Relaxed surfaces of SrLaFeTiO6 (F-43m)

Miller indices refer to the conventional cell with roughly a = 7.9 Å. A slab's termination, or an adsorbate's site, needn't be the most stable one. Unless it was free, the lattice is the bulk crystal's, which may come from another functional.

A (110) slab (6 Fe, 6 La, 36 O, 6 Sr and 6 Ti atoms), relaxed in r2SCAN+U with the first 16 atoms held:
60
Lattice="9.605 0 0 -3.2017 9.0557 0 0 0 23.9258" pbc="T T F"
O 2.425 0.108 6.703
O 3.91 2.205 6.703
O 5.626 4.636 6.702
O 7.11 6.734 6.704
Ti 4.867 3.351 7.662
Ti -1.538 7.88 7.663
O 9.51 0.067 7.792
O 3.105 4.594 7.792
Sr 4.665 0.096 7.946
La 1.955 2.015 7.926
O 6.512 2.188 7.86
Sr 7.866 4.625 7.945
La 5.156 6.543 7.927
O 0.108 6.716 7.86
Fe 8.035 1.11 8.11
Fe 1.631 5.638 8.111
O 0.597 4.116 8.819
O 3.799 8.647 8.821
O 4.086 2.284 9.332
O 5.592 4.525 9.298
O -2.321 6.813 9.332
O -0.811 9.052 9.298
O 8.655 2.04 9.66
O 2.254 6.568 9.658
Ti 0.065 3.417 10.613
Ti 3.266 7.944 10.613
Fe 3.238 1.109 10.72
O 1.63 2.327 10.7
La 6.219 2.428 10.657
Sr 3.349 4.415 10.663
O 8.029 4.429 10.662
Fe 6.437 5.637 10.718
O 4.831 6.856 10.702
La -0.185 6.954 10.66
Sr -3.052 8.946 10.665
O 1.623 8.953 10.663
O 7.354 0.401 11.49
O 0.953 4.93 11.488
O 4.088 2.206 12.109
O 5.583 4.47 12.063
O -2.318 6.734 12.108
O -0.819 8.997 12.062
O -0.375 2.669 12.527
O 2.825 7.193 12.533
Fe 8.11 1.215 13.037
Fe 1.705 5.739 13.04
O 2.951 4.417 13.428
O 6.159 8.956 13.426
Sr 4.658 0.066 13.538
La 1.928 2.044 13.475
O 6.551 2.186 13.491
Sr 7.86 4.596 13.535
La 5.132 6.571 13.469
O 0.142 6.705 13.491
Ti 4.871 3.299 13.738
Ti -1.532 7.828 13.738
O 2.342 0.127 14.676
O 3.958 2.188 14.743
O 5.54 4.658 14.673
O 7.153 6.72 14.741

A (110) slab (6 Fe, 6 La, 36 O, 6 Sr and 6 Ti atoms), relaxed in r2SCAN with the first 36 atoms held:
60
Lattice="9.5918 0 0 -3.1975 9.0435 0 0 0 23.9166" pbc="T T F"
O 2.416 0.105 6.704
O 3.902 2.21 6.703
O 5.613 4.626 6.704
O 7.099 6.732 6.703
Ti 4.872 3.336 7.665
Ti -1.523 7.858 7.666
O 9.49 0.073 7.805
O 3.095 4.594 7.805
Sr 4.665 0.092 7.943
La 1.948 2.013 7.929
O 6.506 2.181 7.862
Sr 7.862 4.614 7.943
La 5.145 6.534 7.93
O 0.111 6.703 7.862
Fe 8.026 1.107 8.107
Fe 1.631 5.629 8.107
O -0.791 2.273 9.339
O 4.005 2.273 9.309
O 0.79 4.509 9.339
O 5.586 4.509 9.309
O -2.389 6.795 9.309
O 2.407 6.795 9.339
O -0.808 9.031 9.309
O 3.987 9.031 9.339
Sr 0 0 10.708
Fe 3.197 1.13 10.708
O 1.581 2.273 10.708
La 6.395 2.261 10.708
Ti 0 3.391 10.708
O -1.581 4.509 10.708
Sr 3.197 4.522 10.708
Fe 6.394 5.652 10.708
La 0 6.783 10.708
O 4.778 6.795 10.708
Ti 3.197 7.913 10.708
O 1.616 9.031 10.708
O 7.233 0.272 11.858
O 0.836 4.797 11.855
O 4.09 2.254 12.099
O 5.604 4.483 12.115
O -2.306 6.778 12.102
O -0.789 9.003 12.118
O -0.57 2.52 12.355
O 2.626 7.038 12.355
Fe 8.062 1.171 13.281
Fe 1.668 5.689 13.279
Sr 4.667 0.092 13.5
La 1.96 2.03 13.485
O 2.995 4.474 13.534
Sr 7.859 4.613 13.503
La 5.161 6.561 13.484
O 6.197 9.007 13.539
O 6.56 2.226 13.62
O 0.168 6.744 13.628
Ti 4.887 3.325 13.749
Ti -1.499 7.843 13.754
O 2.323 0.148 14.721
O 3.939 2.184 14.714
O 5.518 4.673 14.716
O 7.135 6.709 14.717

A (110) slab (6 Fe, 6 La, 36 O, 6 Sr and 6 Ti atoms), relaxed in RPBE with the first 28 atoms held:
60
Lattice="9.7504 0 0 -3.25 9.1926 0 0 0 24.0473" pbc="T T F"
O -0.802 2.313 10.635
O 4.073 2.313 10.598
O 0.801 4.581 10.635
O 5.677 4.581 10.598
O -2.427 6.91 10.598
O 2.448 6.91 10.635
O -0.824 9.177 10.598
O 4.052 9.177 10.635
Sr 0 0 12.024
Fe 3.251 1.149 12.024
O 1.603 2.313 12.024
La 6.5 2.298 12.024
Ti 0 3.447 12.024
O -1.604 4.581 12.024
Sr 3.251 4.596 12.024
Fe 6.501 5.746 12.024
La 0 6.895 12.024
O 4.854 6.909 12.024
Ti 3.251 8.044 12.024
O 1.647 9.178 12.024
O -0.802 2.313 13.413
O 4.073 2.313 13.449
O 0.801 4.581 13.413
O 5.677 4.581 13.449
O -2.427 6.91 13.449
O 2.448 6.91 13.413
O -0.824 9.177 13.449
O 4.052 9.177 13.413
O 3.982 2.242 7.949
O 7.231 6.839 7.949
O 2.475 0.08 7.951
O 5.726 4.676 7.951
Ti 4.993 3.358 8.919
Ti -1.509 7.955 8.919
O 9.64 0.099 9.037
O 3.139 4.696 9.036
O 6.616 2.208 9.121
O 0.115 6.804 9.122
Sr 4.77 0.072 9.218
La 2.025 2.001 9.184
Sr 8.021 4.669 9.218
La 5.274 6.596 9.184
Fe 8.169 1.118 9.387
Fe 1.668 5.715 9.387
Fe 8.169 1.118 14.66
Fe 1.668 5.715 14.661
Sr 4.77 0.072 14.83
Sr 8.021 4.669 14.829
La 2.025 2.001 14.863
O 6.616 2.208 14.926
La 5.274 6.596 14.863
O 0.115 6.804 14.926
O 9.64 0.099 15.01
O 3.139 4.696 15.011
Ti 4.993 3.358 15.128
Ti -1.509 7.955 15.128
O 2.475 0.08 16.097
O 3.982 2.242 16.098
O 5.726 4.676 16.097
O 7.231 6.839 16.098

A (110) slab (6 Fe, 6 La, 36 O, 6 Sr and 6 Ti atoms), relaxed in RPBE with the first 36 atoms held:
60
Lattice="9.7504 0 0 -3.25 9.1926 0 0 0 24.0473" pbc="T T F"
O 2.475 0.08 6.701
O 3.982 2.242 6.699
O 5.726 4.676 6.701
O 7.231 6.839 6.699
Ti 4.993 3.358 7.669
Ti -1.509 7.955 7.669
O 9.64 0.099 7.787
O 3.139 4.696 7.786
La 2.025 2.001 7.934
O 6.616 2.208 7.871
La 5.274 6.596 7.934
O 0.115 6.804 7.872
Sr 4.77 0.072 7.968
Sr 8.021 4.669 7.968
Fe 8.169 1.118 8.137
Fe 1.668 5.715 8.137
O 4.073 2.313 9.348
O 5.677 4.581 9.348
O -2.427 6.91 9.348
O -0.824 9.177 9.348
O -0.802 2.313 9.385
O 0.801 4.581 9.385
O 2.448 6.91 9.385
O 4.052 9.177 9.385
Sr 0 0 10.774
Fe 3.251 1.149 10.774
O 1.603 2.313 10.774
La 6.5 2.298 10.774
Ti 0 3.447 10.774
O -1.604 4.581 10.774
Sr 3.251 4.596 10.774
Fe 6.501 5.746 10.774
La 0 6.895 10.774
O 4.854 6.909 10.774
Ti 3.251 8.044 10.774
O 1.647 9.178 10.774
O 8.581 2.244 11.964
O 2.081 6.84 11.964
O 5.723 4.296 12.115
O -0.776 8.892 12.115
O 4.02 2.177 12.344
O 7.269 6.773 12.344
O 0.695 4.273 12.423
O 3.946 8.869 12.424
Fe 8.101 1.064 13.403
Fe 1.6 5.661 13.403
Sr 8.041 4.571 13.519
Sr 1.54 9.166 13.519
O 0.028 0.419 13.664
La 1.996 1.975 13.689
O 3.277 5.016 13.665
La 5.245 6.57 13.689
O 6.518 1.996 13.883
Ti 5.035 3.288 13.917
O 0.017 6.593 13.883
Ti -1.467 7.886 13.917
O 2.639 0.046 14.77
O 5.889 4.642 14.77
O 3.805 2.559 14.975
O 7.054 7.156 14.975

A (110) slab with H added as an adsorbate (6 Fe, 1 H, 6 La, 36 O, 6 Sr and 6 Ti atoms), relaxed in RPBE with the first 36 atoms held:
61
Lattice="-3.25 9.1926 0 -9.7504 0 0 0 0 24.0473" pbc="T T F"
O -7.275 0.08 6.701
O -5.769 2.242 6.699
O -4.024 4.676 6.701
O -2.519 6.839 6.699
Ti -4.758 3.358 7.669
Ti -11.26 7.955 7.669
O -0.11 0.099 7.787
O -6.611 4.696 7.786
La -7.726 2.001 7.934
O -3.135 2.208 7.871
La -4.476 6.596 7.934
O -9.636 6.804 7.872
Sr -4.981 0.072 7.968
Sr -1.73 4.669 7.968
Fe -1.581 1.118 8.137
Fe -8.082 5.715 8.137
O -5.677 2.313 9.348
O -4.074 4.581 9.348
O -12.177 6.91 9.348
O -10.574 9.177 9.348
O -10.552 2.313 9.385
O -8.949 4.581 9.385
O -7.302 6.91 9.385
O -5.699 9.177 9.385
Sr 0 0 10.774
Fe -6.5 1.149 10.774
O -8.147 2.313 10.774
La -3.25 2.298 10.774
Ti -9.75 3.447 10.774
O -11.354 4.581 10.774
Sr -6.5 4.596 10.774
Fe -3.25 5.746 10.774
La -9.75 6.895 10.774
O -4.897 6.909 10.774
Ti -6.5 8.044 10.774
O -8.104 9.178 10.774
O -1.178 2.285 11.973
O -7.668 6.896 12.027
O -10.536 8.769 12.113
O -4.109 4.275 12.158
O -5.759 2.127 12.397
O -9.055 4.316 12.402
O -2.595 6.73 12.41
O -5.756 8.876 12.422
Fe -1.546 1.057 13.426
Sr -1.692 4.571 13.422
O -9.548 0.441 13.545
Fe -8.233 5.727 13.472
La -4.668 6.511 13.54
Sr -8.156 9.181 13.5
La -7.691 2.199 13.721
O -6.571 4.988 13.719
Ti -11.245 8.079 13.817
O -3.172 1.997 13.919
O -9.893 6.628 13.91
Ti -4.599 3.276 13.973
O -7.078 0.085 14.737
O -3.805 4.705 14.781
O -5.862 2.576 15.028
O -2.94 7.403 15.097
H -2.71 6.807 15.827

A (110) slab with H added as an adsorbate (6 Fe, 1 H, 6 La, 36 O, 6 Sr and 6 Ti atoms, net moment 0.6 μB), relaxed in RPBE with the first 36 atoms held:
61
Lattice="-3.25 9.1926 0 -9.7504 0 0 0 0 24.0473" pbc="T T F"
O -7.275 0.08 6.701
O -5.769 2.242 6.699
O -4.024 4.676 6.701
O -2.519 6.839 6.699
Ti -4.758 3.358 7.669
Ti -11.26 7.955 7.669
O -0.11 0.099 7.787
O -6.611 4.696 7.786
La -7.726 2.001 7.934
O -3.135 2.208 7.871
La -4.476 6.596 7.934
O -9.636 6.804 7.872
Sr -4.981 0.072 7.968
Sr -1.73 4.669 7.968
Fe -1.581 1.118 8.137
Fe -8.082 5.715 8.137
O -5.677 2.313 9.348
O -4.074 4.581 9.348
O -12.177 6.91 9.348
O -10.574 9.177 9.348
O -10.552 2.313 9.385
O -8.949 4.581 9.385
O -7.302 6.91 9.385
O -5.699 9.177 9.385
Sr 0 0 10.774
Fe -6.5 1.149 10.774
O -8.147 2.313 10.774
La -3.25 2.298 10.774
Ti -9.75 3.447 10.774
O -11.354 4.581 10.774
Sr -6.5 4.596 10.774
Fe -3.25 5.746 10.774
La -9.75 6.895 10.774
O -4.897 6.909 10.774
Ti -6.5 8.044 10.774
O -8.104 9.178 10.774
O -7.592 6.704 11.86
O -1.155 2.369 12.067
O -10.649 9.094 12.11
O -2.473 6.831 12.249
O -5.603 2.179 12.328
O -5.803 8.99 12.314
O -4.199 4.467 12.36
O -8.883 4.302 12.557
Fe -1.688 1.124 13.489
La -7.88 2.04 13.474
Sr -11.393 4.817 13.549
Fe -8.089 5.863 13.533
O -9.793 0.247 13.638
O -9.773 6.809 13.609
Ti -4.743 3.246 13.741
La -4.555 6.886 13.694
Sr -8.093 8.971 13.659
Ti -11.268 8.087 13.869
O -3.369 1.93 14.044
O -6.803 6.767 14.475
O -6.328 3.37 14.57
O -7.108 0.21 14.749
O -3.835 4.654 14.913
O -2.592 7.094 14.921
H -3.992 4.644 15.868

A (110) slab with H added as an adsorbate (6 Fe, 1 H, 6 La, 36 O, 6 Sr and 6 Ti atoms), relaxed in RPBE with the first 36 atoms held:
61
Lattice="-3.25 9.1926 0 -9.7504 0 0 0 0 24.0473" pbc="T T F"
O -7.275 0.08 6.701
O -5.769 2.242 6.699
O -4.024 4.676 6.701
O -2.519 6.839 6.699
Ti -4.758 3.358 7.669
Ti -11.26 7.955 7.669
O -0.11 0.099 7.787
O -6.611 4.696 7.786
La -7.726 2.001 7.934
O -3.135 2.208 7.871
La -4.476 6.596 7.934
O -9.636 6.804 7.872
Sr -4.981 0.072 7.968
Sr -1.73 4.669 7.968
Fe -1.581 1.118 8.137
Fe -8.082 5.715 8.137
O -5.677 2.313 9.348
O -4.074 4.581 9.348
O -12.177 6.91 9.348
O -10.574 9.177 9.348
O -10.552 2.313 9.385
O -8.949 4.581 9.385
O -7.302 6.91 9.385
O -5.699 9.177 9.385
Sr 0 0 10.774
Fe -6.5 1.149 10.774
O -8.147 2.313 10.774
La -3.25 2.298 10.774
Ti -9.75 3.447 10.774
O -11.354 4.581 10.774
Sr -6.5 4.596 10.774
Fe -3.25 5.746 10.774
La -9.75 6.895 10.774
O -4.897 6.909 10.774
Ti -6.5 8.044 10.774
O -8.104 9.178 10.774
O -0.972 2.177 11.998
O -10.668 8.795 12.028
O -4.239 4.361 12.12
O -7.566 6.932 12.075
O -9.045 4.518 12.27
O -5.794 9.018 12.337
O -5.791 2.155 12.373
O -2.537 6.634 12.465
La -4.713 6.64 13.392
Fe -1.425 1.098 13.533
Fe -8.256 5.831 13.487
Sr -4.918 0.193 13.571
Sr -11.309 4.508 13.568
Ti -11.284 8.145 13.634
O -3.134 2.176 13.749
O -3.444 8.754 13.846
La -7.634 2.529 13.93
Ti -4.525 3.426 13.928
O -6.683 4.935 13.86
O -9.898 6.759 13.934
O -7.312 0.261 14.616
O -3.786 4.914 14.715
O -10.051 2.539 14.796
O -5.657 2.549 15.037
H -10.219 2.338 15.731

A (110) slab (6 Fe, 6 La, 36 O, 6 Sr and 6 Ti atoms), relaxed in RPBE with the first 36 atoms held:
60
Lattice="-3.25 9.1926 0 -9.7504 0 0 0 0 24.0473" pbc="T T F"
O -7.275 0.08 6.701
O -5.769 2.242 6.699
O -4.024 4.676 6.701
O -2.519 6.839 6.699
Ti -4.758 3.358 7.669
Ti -11.26 7.955 7.669
O -0.11 0.099 7.787
O -6.611 4.696 7.786
La -7.726 2.001 7.934
O -3.135 2.208 7.871
La -4.476 6.596 7.934
O -9.636 6.804 7.872
Sr -4.981 0.072 7.968
Sr -1.73 4.669 7.968
Fe -1.581 1.118 8.137
Fe -8.082 5.715 8.137
O -5.677 2.313 9.348
O -4.074 4.581 9.348
O -12.177 6.91 9.348
O -10.574 9.177 9.348
O -10.552 2.313 9.385
O -8.949 4.581 9.385
O -7.302 6.91 9.385
O -5.699 9.177 9.385
Sr 0 0 10.774
Fe -6.5 1.149 10.774
O -8.147 2.313 10.774
La -3.25 2.298 10.774
Ti -9.75 3.447 10.774
O -11.354 4.581 10.774
Sr -6.5 4.596 10.774
Fe -3.25 5.746 10.774
La -9.75 6.895 10.774
O -4.897 6.909 10.774
Ti -6.5 8.044 10.774
O -8.104 9.178 10.774
O -7.514 6.69 11.889
O -1.106 2.221 11.999
O -4.145 4.204 12.012
O -10.804 9.022 12.117
O -5.81 9.067 12.302
O -9.131 4.275 12.378
O -2.552 6.77 12.364
O -5.762 2.038 12.457
Fe -1.767 1.226 13.443
La -7.952 2.102 13.374
Ti -4.772 3.575 13.612
Sr -11.39 4.866 13.627
Fe -7.733 5.913 13.641
O -6.659 4.208 13.749
O -9.582 6.833 13.654
Sr -8.022 9.14 13.693
O -3.377 2.161 13.923
Ti -10.995 8.052 13.905
O -0.243 0.383 13.989
La -4.399 7.143 14.063
O -4.034 4.843 14.625
O -6.731 7.116 14.603
O -7.03 0.345 14.708
O -12.059 7.12 15.032

A (110) slab (8 Fe, 8 La, 48 O, 8 Sr and 8 Ti atoms), relaxed in r2SCAN+rVV10+U with the first 32 atoms held:
80
Lattice="9.5787 0 0 -3.1929 9.0309 0 0 0 26.6694" pbc="T T F"
Sr 0 0 11.952
Fe 3.193 1.129 11.952
O 1.578 2.27 11.952
La 6.386 2.258 11.952
Ti 0 3.387 11.952
O -1.578 4.503 11.952
Sr 3.193 4.515 11.952
Fe 6.386 5.644 11.952
La 0 6.773 11.952
O 4.771 6.786 11.952
Ti 3.193 7.902 11.952
O 1.614 9.018 11.952
O -0.789 2.27 13.319
O 0.789 4.503 13.319
O 2.404 6.786 13.319
O 3.982 9.018 13.319
O 4 2.27 13.35
O 5.579 4.503 13.35
O -2.386 6.786 13.35
O -0.807 9.018 13.35
Sr 4.789 0 14.717
Fe 7.982 1.129 14.717
La 1.596 2.258 14.717
O 6.368 2.27 14.717
Ti 4.789 3.387 14.717
Sr -1.596 4.515 14.717
O 3.211 4.503 14.717
Fe 1.596 5.644 14.717
O -0.018 6.786 14.717
La 4.789 6.773 14.717
Ti -1.596 7.902 14.717
O -3.175 9.018 14.717
O 2.311 0.173 7.948
O 5.505 4.688 7.948
O 3.944 2.173 7.977
O 7.137 6.689 7.977
Ti 4.869 3.349 8.925
Ti -1.517 7.865 8.925
O 6.553 2.26 9.061
O 3.003 4.454 9.131
O 0.167 6.777 9.062
O 6.196 8.969 9.132
Sr 4.664 0.107 9.179
La 1.948 2.054 9.183
Sr 7.857 4.623 9.179
La 5.141 6.569 9.183
Fe 8.059 1.186 9.375
Fe 1.673 5.702 9.375
O -0.521 2.535 10.253
O 2.672 7.051 10.253
O 4.1 2.277 10.61
O 5.594 4.506 10.555
O -2.286 6.793 10.611
O -0.791 9.021 10.555
O 7.225 0.293 10.791
O 0.839 4.808 10.79
O 2.436 0.292 15.879
O 5.629 4.809 15.878
O -0.689 2.278 16.059
O 0.805 4.506 16.114
O 2.504 6.793 16.059
O 3.998 9.021 16.115
O 4.269 2.535 16.417
O -2.118 7.051 16.417
Fe 3.27 1.186 17.295
Fe 6.462 5.702 17.295
Sr 9.453 0.107 17.49
La 6.737 2.054 17.487
O 7.792 4.453 17.538
Sr 3.067 4.622 17.491
La 0.352 6.57 17.486
O 1.407 8.969 17.538
O 1.764 2.261 17.607
O 4.956 6.776 17.608
Ti 0.08 3.349 17.744
Ti 3.273 7.864 17.745
O 7.102 0.173 18.722
O 8.734 2.173 18.692
O 0.715 4.689 18.721
O 2.348 6.688 18.693

A (210) slab (12 Fe, 12 La, 72 O, 12 Sr and 12 Ti atoms), relaxed in r2SCAN+rVV10+U with the first 40 atoms held:
120
Lattice="9.5787 0 0 3.1929 14.2791 0 0 0 25.2881" pbc="T T F"
Sr 0 0 11.328
O 4.807 0.008 11.337
O 3.175 3.562 11.318
La 7.982 3.57 11.328
O 1.614 7.148 11.337
Sr 6.386 7.14 11.328
La 4.789 10.709 11.328
O 9.561 10.701 11.318
Ti 6.386 0.714 12.202
O 0.807 2.503 12.182
O 5.597 2.479 12.202
Fe 4.789 4.284 12.202
O 3.982 6.089 12.202
O 8.772 6.065 12.222
Ti 3.193 7.854 12.202
O 2.404 9.618 12.202
O 7.193 9.642 12.182
Fe 11.175 11.423 12.202
O 5.579 13.204 12.222
O 10.368 13.228 12.202
La 3.193 1.428 13.076
O 7.964 1.42 13.066
Sr 1.596 4.998 13.076
O 6.404 5.006 13.086
O 4.771 8.559 13.066
La 9.579 8.567 13.076
O 3.211 12.145 13.086
Sr 7.982 12.137 13.076
O 5.597 0.361 13.931
O 2.404 7.501 13.931
O 0.807 0.337 13.951
Fe 9.579 2.142 13.951
O 3.982 3.923 13.97
O 8.772 3.947 13.951
Ti 7.982 5.712 13.951
O 7.193 7.476 13.951
Fe 6.386 9.281 13.951
O 5.579 11.086 13.951
O 10.368 11.062 13.97
Ti 4.789 12.851 13.951
O 6.397 0.576 8.033
O 3.204 7.716 8.033
Sr 9.584 4.297 8.145
Sr 6.391 11.437 8.145
O 4.581 4.505 8.205
O 10.967 11.644 8.205
La 1.707 0.717 8.252
La 8.093 7.857 8.251
O 7.261 3.371 8.352
O 5.95 6.89 8.403
O 4.068 10.511 8.352
O 12.336 14.029 8.403
O 2.211 2.994 8.613
O 10.223 6.765 8.573
O 8.597 10.133 8.613
O 7.03 13.905 8.573
Fe 7.883 1.425 8.685
Ti 6.228 4.951 8.74
Fe 4.69 8.565 8.686
Ti 3.035 12.091 8.74
La 3.035 5.922 9.342
La 9.421 13.061 9.342
Sr 4.78 2.164 9.397
Sr 11.166 9.303 9.397
O 9.502 2.203 9.511
O 8.002 5.685 9.463
O 6.309 9.342 9.511
O 4.809 12.825 9.463
O 10.396 4.626 10.411
O 7.203 11.766 10.411
O 2.325 1.068 10.477
O 7.231 1.143 10.464
Ti 1.648 2.914 10.5
O 5.83 4.623 10.493
Fe 9.6 6.423 10.494
O 8.71 8.207 10.477
O 4.038 8.282 10.464
Ti 8.034 10.054 10.5
O 2.637 11.763 10.493
Fe 6.407 13.562 10.494
O 9.592 6.453 14.643
O 6.399 13.593 14.643
O 1.677 2.86 14.653
O 8.063 10 14.654
Sr 6.239 2.807 14.789
La 4.533 6.25 14.766
Sr 3.046 9.946 14.789
La 10.919 13.39 14.766
O 3.945 1.78 15.587
O 2.407 5.33 15.575
O 10.331 8.92 15.587
O 8.793 12.469 15.575
O 7.321 5.399 15.811
O 4.128 12.538 15.811
O 8.918 1.841 15.865
Ti 3.123 3.487 15.876
Fe 11.087 7.115 15.885
O 5.725 8.981 15.865
Ti 9.509 10.627 15.876
Fe 7.894 14.254 15.885
Sr 1.672 0.708 16.523
O 6.535 0.733 16.472
O 4.836 4.355 16.467
La 9.691 4.376 16.487
Sr 8.058 7.847 16.523
O 3.342 7.873 16.472
La 6.498 11.516 16.487
O 11.222 11.494 16.467
O 1.999 3.117 17.232
O 8.384 10.257 17.232
Ti 7.943 1.391 17.302
Fe 6.323 4.963 17.331
O 9.975 6.469 17.263
Ti 4.75 8.53 17.302
Fe 3.13 12.103 17.331
O 6.782 13.608 17.263
O 7.503 3.285 17.686
O 5.799 6.936 17.685
O 4.311 10.424 17.686
O 12.185 14.076 17.685

A (111) slab (8 Fe, 8 La, 48 O, 8 Sr and 8 Ti atoms), relaxed in r2SCAN+rVV10+U with the first 42 atoms held:
80
Lattice="5.5303 0 0 0 9.5787 0 0 0 33.7018" pbc="T T F"
Fe 0 0 12.335
Fe 2.765 4.789 12.335
O 0 1.614 13.477
Sr 2.765 1.596 13.464
O 1.367 3.982 13.477
O 4.163 3.982 13.477
Sr 0 6.386 13.464
O 2.765 6.404 13.477
O 1.398 8.772 13.477
O 4.132 8.772 13.477
Ti 0 3.193 14.593
Ti 2.765 7.982 14.593
La 0 0 15.722
O 1.367 2.404 15.709
O 4.163 2.404 15.709
O 0 4.771 15.709
La 2.765 4.789 15.722
O 1.398 7.193 15.709
O 4.132 7.193 15.709
O 2.765 9.561 15.709
Fe 2.765 1.596 16.851
Fe 0 6.386 16.851
O 1.367 0.789 17.993
O 4.163 0.789 17.993
Sr 0 3.193 17.98
O 2.765 3.211 17.993
O 1.398 5.579 17.993
O 4.132 5.579 17.993
O 0 8 17.993
Sr 2.765 7.982 17.98
Ti 0 0 19.109
Ti 2.765 4.789 19.109
O 0 1.578 20.225
La 2.765 1.596 20.238
O 1.398 4 20.225
O 4.132 4 20.225
La 0 6.386 20.238
O 2.765 6.368 20.225
O 1.367 8.79 20.225
O 4.163 8.79 20.225
Fe 0 3.193 21.366
Fe 2.765 7.982 21.366
Fe 0 3.084 8.101
O 1.43 2.196 8.647
O 4.1 2.196 8.647
O 0 4.631 9.019
Sr 0 9.405 9.043
Sr 2.765 4.938 9.126
O 1.404 7.077 9.068
O 4.127 7.077 9.068
O 2.765 9.435 9.285
Ti 2.765 1.494 9.997
Ti 0 6.42 9.966
O 2.765 3.273 11.037
La 2.765 7.871 11.033
O 1.338 1.014 11.201
O 4.192 1.014 11.201
O 0 8.019 11.156
O 1.348 5.565 11.272
O 4.183 5.565 11.272
La 0 3.21 11.367
O 1.416 2.31 22.434
O 4.115 2.31 22.434
Sr 2.765 4.765 22.373
O 1.38 7.016 22.474
O 4.15 7.016 22.474
Sr 0 9.559 22.47
O 2.765 9.477 22.621
O 0 4.623 22.824
Ti 2.765 1.556 23.717
Ti 0 6.506 23.778
La 0 2.799 24.482
O 0 8.143 24.468
La 2.765 8.132 24.583
O 1.394 0.927 24.732
O 4.136 0.927 24.732
O 2.765 3.332 24.676
O 1.396 5.988 25.092
O 4.134 5.988 25.092
Fe 2.765 4.918 25.547
